Relaxed crystal structures

LuPt3B2 (P6/mmm), relaxed in r2SCAN:
{"group": "P6/mmm", "cell": {"a": 5.363, "c": 3.338}, "sites": [["Lu", "1a", 0, 0, 0], ["Pt", "3g", 0.5, 0, 0.5], ["B", "2c", "1/3", "2/3", 0]]}

HfPt3B2 (P6/mmm), relaxed in r2SCAN:
{"group": "P6/mmm", "cell": {"a": 5.381, "c": 3.226}, "sites": [["Hf", "1a", 0, 0, 0], ["Pt", "3g", 0.5, 0, 0.5], ["B", "2c", "1/3", "2/3", 0]]}

ScPt3B2 (P6/mmm), no spin, relaxed in r2SCAN:
{"group": "P6/mmm", "cell": {"a": 5.351, "c": 3.272}, "sites": [["Sc", "1a", 0, 0, 0], ["Pt", "3g", 0.5, 0, 0.5], ["B", "2c", "1/3", "2/3", 0]]}

Fe3AuB2 (P6/mmm), relaxed in r2SCAN:
{"group": "P6/mmm", "cell": {"a": 5.216, "c": 2.774}, "sites": [["Au", "1a", 0, 0, 0], ["Fe", "3g", 0.5, 0, 0.5], ["B", "2c", "1/3", "2/3", 0]]}

Mn3PtB2 (Amm2), relaxed in r2SCAN:
{"group": "Amm2", "cell": {"a": 2.853, "b": 9.505, "c": 4.992}, "sites": [["Mn", "2a", 0, 0, 0], ["Mn", "4d", 0, 0.2333, 0.2059], ["Pt", "2b", 0.5, 0, 0.5008], ["B", "4e", 0.5, 0.1396, 0.8771]]}

Mn3PtB2 (Amm2), no spin, relaxed in r2SCAN:
{"group": "Amm2", "cell": {"a": 2.79, "b": 8.849, "c": 4.908}, "sites": [["Mn", "2a", 0, 0, 0], ["Mn", "4d", 0, 0.2337, 0.2254], ["Pt", "2b", 0.5, 0, 0.4869], ["B", "4e", 0.5, 0.1605, 0.9386]]}

OsB5 (P6/mmm), relaxed in r2SCAN:
{"group": "P6/mmm", "cell": {"a": 4.101, "c": 2.998}, "sites": [["Os", "1a", 0, 0, 0], ["B", "3g", 0.5, 0, 0.5], ["B", "2c", "1/3", "2/3", 0]]}
